Relaxed surfaces of YRuB2 (Pnma)

Miller indices refer to the conventional cell with roughly a = 5.9 Å, b = 5.3 Å, c = 6.4 Å. A slab's termination, or an adsorbate's site, needn't be the most stable one. Unless it was free, the lattice is the bulk crystal's, which may come from another functional.

A (101) slab (24 B, 12 Ru and 12 Y atoms), relaxed in r2SCAN:
48
Lattice="5.3077 0 0 0 8.6702 0 0 0 27.0891" pbc="T T F"
Y 3.981 8.087 7.724
Y 1.327 3.952 7.755
Ru 3.981 2.357 7.936
B 0.493 6.314 8.618
B 2.161 6.314 8.618
B 0.422 1.555 8.732
B 2.231 1.555 8.732
Ru 3.981 5.128 9.147
Ru 1.327 8.264 9.234
B 3.037 3.121 9.635
B 4.924 3.121 9.635
B 3.115 7.024 9.95
B 4.846 7.024 9.95
Y 3.981 0.728 10.656
Ru 1.327 2.233 10.737
Y 1.327 5.101 10.765
Ru 3.981 6.47 11.953
Y 3.981 3.554 12.089
Y 1.327 7.959 12.105
B 0.463 1.668 12.81
B 2.191 1.668 12.81
B 0.45 5.645 13.166
B 2.204 5.645 13.166
Ru 3.981 0.426 13.531
Ru 1.327 3.588 13.558
B 3.104 7.04 13.924
B 4.857 7.04 13.924
B 3.116 2.347 14.279
B 4.845 2.347 14.279
Y 1.327 0.461 15
Y 3.981 4.726 14.984
Ru 1.327 6.215 15.136
Y 3.981 7.584 16.324
Ru 3.981 1.782 16.352
Y 1.327 3.287 16.433
B 0.461 5.661 17.139
B 2.193 5.661 17.139
B 0.383 0.894 17.454
B 2.27 0.894 17.454
Ru 3.981 4.421 17.855
Ru 1.327 7.557 17.942
B 3.076 2.46 18.357
B 4.885 2.46 18.357
B 3.147 6.371 18.471
B 4.814 6.371 18.471
Ru 1.327 1.658 19.153
Y 3.981 0.063 19.334
Y 1.327 4.598 19.365

A (201) slab (32 B, 16 Ru and 16 Y atoms), relaxed in r2SCAN with the first 25 atoms held:
64
Lattice="5.3077 0 0 0 14.0093 0 0 0 27.0794" pbc="T T F"
Y 1.327 5.092 11.403
Y 3.981 3.155 12.164
B 0.449 1.144 12.319
B 2.204 1.144 12.319
B 3.103 11.678 12.376
B 4.858 11.678 12.376
Y 3.981 9.163 12.627
Ru 3.981 13.752 12.638
Ru 3.981 5.964 13.001
Ru 1.327 10.53 13.241
Ru 1.327 2.742 13.605
Y 1.327 7.331 13.615
B 3.103 1.341 13.924
B 4.858 1.341 13.924
B 0.449 4.816 13.866
B 2.204 4.816 13.866
Y 1.327 13.339 14.078
Y 3.981 11.402 14.84
B 0.449 9.391 14.994
B 2.204 9.391 14.994
B 3.103 5.916 15.052
B 4.858 5.916 15.052
Y 3.981 3.4 15.303
Ru 3.981 7.99 15.313
Ru 3.981 0.202 15.677
Ru 3.981 3.284 7.933
Y 1.327 5.035 8.18
B 0.476 2.594 8.577
B 2.178 2.594 8.577
Y 3.981 8.856 9.436
Y 3.981 0.991 9.838
B 3.084 3.604 9.777
B 4.878 3.604 9.777
B 0.496 6.921 9.755
B 2.158 6.921 9.755
Ru 3.981 5.645 9.883
Ru 3.981 11.592 10.496
Ru 1.327 2.322 10.56
Y 1.327 13.057 10.901
Ru 1.327 8.542 10.976
B 0.426 10.543 11.07
B 2.228 10.543 11.07
B 3.115 7.143 11.255
B 4.846 7.143 11.255
Ru 1.327 4.816 15.912
Y 1.327 1.525 16.214
Ru 1.327 10.929 16.353
B 3.145 9.644 16.495
B 4.816 9.644 16.495
B 0.377 12.984 16.499
B 2.277 12.984 16.499
Y 1.327 7.709 16.838
B 0.434 3.564 17.531
B 2.22 3.564 17.531
Y 3.981 5.7 17.549
B 3.084 0.16 17.838
B 4.878 0.16 17.838
Ru 3.981 2.19 17.925
Y 3.981 11.614 18.05
Ru 1.327 13.154 18.338
Ru 1.327 4.842 18.897
B 3.117 3.806 19.105
B 4.844 3.806 19.105
Y 1.327 1.793 19.414
